Relaxed crystal structures

KBiP2Se6 (P21), relaxed in r2SCAN:
{"group": "P2_1", "cell": {"a": 7.023, "b": 7.847, "c": 10.32, "beta": 91.62}, "sites": [["K", "2a", 0.1955, 0, 0.001], ["Bi", "2a", 0.298, 0.7425, 0.4842], ["P", "2a", 0.1915, 0.2931, 0.3241], ["P", "2a", 0.2973, 0.5096, 0.2001], ["Se", "2a", 0.075, 0.7004, 0.7595], ["Se", "2a", 0.0855, 0.7094, 0.2288], ["Se", "2a", 0.1515, 0.4102, 0.5191], ["Se", "2a", 0.3304, 0.4213, 0.0073], ["Se", "2a", 0.4198, 0.099, 0.3246], ["Se", "2a", 0.4427, 0.0943, 0.6894]]}

BiPSe3 (R3c), relaxed in r2SCAN:
{"group": "R3c", "cell": {"a": 6.835, "c": 22.453}, "sites": [["Bi", "6a", 0, 0, 0.993], ["P", "6a", 0, 0, 0.1846], ["Se", "18b", 0.2546, -0.0636, 0.2348]]}

BiInP2S6 (R3), relaxed in r2SCAN:
{"group": "R3", "cell": {"a": 6.614, "c": 21.136}, "sites": [["Bi", "3a", 0, 0, 0.337], ["In", "3a", 0, 0, 0.8007], ["P", "3a", 0, 0, 0.0728], ["P", "3a", 0, 0, 0.9665], ["S", "9b", 0.2055, -0.1278, 0.1027], ["S", "9b", -0.2726, 0.0388, -0.0607]]}

KBiP2S6 (R3), relaxed in r2SCAN:
{"group": "R3", "cell": {"a": 6.657, "c": 21.879}, "sites": [["Bi", "3a", 0, 0, 0.337], ["K", "3a", 0, 0, 0.6074], ["P", "3a", 0, 0, 0.0406], ["P", "3a", 0, 0, 0.9381], ["S", "9b", 0.3117, 0.0392, 0.0653], ["S", "9b", -0.3306, -0.1181, -0.0907]]}

TlBiP2Se6 (P21), relaxed in r2SCAN:
{"group": "P2_1", "cell": {"a": 6.999, "b": 7.801, "c": 10.252, "beta": 90.93}, "sites": [["Tl", "2a", 0.1919, 0, 0.0004], ["Bi", "2a", 0.2979, 0.7426, 0.4814], ["P", "2a", 0.1941, 0.2884, 0.3223], ["P", "2a", 0.3023, 0.5056, 0.197], ["Se", "2a", 0.0714, 0.6947, 0.7622], ["Se", "2a", 0.0879, 0.7061, 0.2265], ["Se", "2a", 0.1493, 0.4071, 0.5181], ["Se", "2a", 0.3392, 0.4155, 0.0032], ["Se", "2a", 0.4247, 0.0946, 0.3234], ["Se", "2a", 0.4383, 0.0926, 0.6927]]}

AgBiP2Se6 (R3), relaxed in r2SCAN:
{"group": "R3", "cell": {"a": 6.71, "c": 20.903}, "sites": [["Bi", "3a", 0, 0, 0.338], ["Ag", "3a", 0, 0, 0.6925], ["P", "3a", 0, 0, 0.0642], ["P", "3a", 0, 0, 0.9556], ["Se", "9b", 0.3041, -0.0141, 0.0969], ["Se", "9b", -0.2945, 0.0338, -0.0741]]}

BiAuP2S6 (R3), relaxed in r2SCAN:
{"group": "R3", "cell": {"a": 6.386, "c": 20.509}, "sites": [["Bi", "3a", 0, 0, 0.338], ["Au", "3a", 0, 0, 0.7625], ["P", "3a", 0, 0, 0.0736], ["P", "3a", 0, 0, 0.9634], ["S", "9b", 0.2842, -0.0375, 0.1055], ["S", "9b", -0.2841, 0.0364, -0.0639]]}

BiSnSiPS6 (R3), relaxed in r2SCAN:
{"group": "R3", "cell": {"a": 6.604, "c": 20.9}, "sites": [["Bi", "3a", 0, 0, 0.338], ["Sn", "3a", 0, 0, 0.6647], ["Si", "3a", 0, 0, 0.0542], ["P", "3a", 0, 0, 0.9461], ["S", "9b", 0.3114, 0.006, 0.0822], ["S", "9b", -0.31, -0.0324, -0.0853]]}

AgBiP2Se6 (P312), relaxed in r2SCAN:
{"group": "P312", "cell": {"a": 6.712, "c": 7.219}, "sites": [["Bi", "1c", "1/3", "2/3", 0], ["Ag", "1e", "2/3", "1/3", 0], ["P", "2g", 0, 0, 0.1577], ["Se", "6l", 0.3166, 0.0101, 0.2481]]}
